Relaxed structures: RbGeF2Cl

Films of RbGeF2Cl with (010) faces were cut to different thicknesses. Each has the bulk's composition, and bare surfaces. Indices refer to the conventional cell of the ordered crystal (P21/m). The in-plane lattice was held at the bulk's, and all atoms relaxed.

The (010) surface of RbGeF2Cl (P21/m), 9.0 Å film, relaxed in HSE06:
15
Lattice="7.5635 -0.1452 0 -1.574 5.4684 0 0 0 21.6521" pbc="T T F"
F 1.598 3.763 6.393
Ge 0.162 3.454 7.447
Cl 0.643 1.156 7.777
Rb 3.783 4.572 7.846
F 1.127 3.971 8.93
F 4.683 1.371 9.51
Rb 2.114 0.601 10.826
Ge 5.872 1.855 10.826
Cl 5.098 4.123 10.826
F 4.683 1.371 12.142
F 1.127 3.971 12.722
Rb 3.783 4.572 13.806
Cl 0.643 1.156 13.875
Ge 0.162 3.454 14.205
F 1.598 3.763 15.259

The (010) surface of RbGeF2Cl (P21/m), 12.0 Å film, relaxed in HSE06:
20
Lattice="7.5635 -0.1452 0 -1.574 5.4684 0 0 0 24.6553" pbc="T T F"
F 1.782 3.662 6.358
Ge 0.33 3.338 7.382
Cl 0.8 1.03 7.665
Rb 3.959 4.44 7.839
F 1.274 3.83 8.892
F 4.824 1.449 9.338
Rb 2.245 0.579 10.667
Ge 5.955 1.861 10.733
Cl 5.171 4.114 10.877
F 4.736 1.272 11.957
F 1.254 4.051 12.698
Cl 0.819 1.21 13.778
Ge 0.034 3.462 13.923
Rb 3.745 4.744 13.988
F 1.165 3.874 15.317
F 4.715 1.493 15.764
Rb 2.031 0.883 16.816
Cl 5.189 4.293 16.99
Ge 5.66 1.985 17.274
F 4.207 1.662 18.298

The (010) surface of RbGeF2Cl (P21/m), 15.0 Å film, relaxed in HSE06:
25
Lattice="7.5635 -0.1452 0 -1.574 5.4684 0 0 0 27.6585" pbc="T T F"
F 1.671 3.758 6.275
Ge 0.218 3.45 7.305
Cl 0.689 1.148 7.634
Rb 3.845 4.552 7.756
F 1.163 3.962 8.805
F 4.74 1.468 9.319
Rb 2.143 0.631 10.648
Ge 5.866 1.906 10.705
Cl 5.087 4.163 10.779
F 4.639 1.342 11.938
F 1.186 3.911 12.52
Cl 0.839 1.138 13.829
Ge 0.026 3.376 13.829
Rb 3.665 4.672 13.829
F 1.186 3.911 15.138
F 4.639 1.342 15.72
Cl 5.087 4.163 16.879
Rb 2.143 0.631 17.011
Ge 5.866 1.906 16.953
F 4.74 1.468 18.34
F 1.163 3.962 18.853
Rb 3.845 4.552 19.902
Cl 0.689 1.148 20.025
Ge 0.218 3.45 20.353
F 1.671 3.758 21.383

The (010) surface of RbGeF2Cl (P21/m), 18.0 Å film, relaxed in HSE06:
30
Lattice="7.5635 -0.1452 0 -1.574 5.4684 0 0 0 30.6617" pbc="T T F"
F 1.776 3.659 6.23
Ge 0.326 3.343 7.26
Cl 0.798 1.037 7.566
Rb 3.955 4.44 7.71
F 1.273 3.845 8.763
F 4.841 1.394 9.241
Rb 2.245 0.551 10.577
Ge 5.969 1.818 10.632
Cl 5.188 4.074 10.74
F 4.744 1.242 11.859
F 1.269 3.891 12.492
Cl 0.902 1.103 13.745
Ge 0.109 3.35 13.795
Rb 3.767 4.63 13.803
F 1.28 3.858 15.108
F 4.709 1.465 15.553
Rb 2.222 0.694 16.858
Ge 5.881 1.974 16.867
Cl 5.088 4.22 16.916
F 4.72 1.432 18.17
F 1.245 4.082 18.802
Cl 0.802 1.249 19.922
Ge 0.021 3.505 20.03
Rb 3.745 4.773 20.085
F 1.149 3.929 21.42
F 4.716 1.479 21.899
Rb 2.035 0.883 22.952
Cl 5.192 4.286 23.096
Ge 5.664 1.98 23.402
F 4.213 1.664 24.432
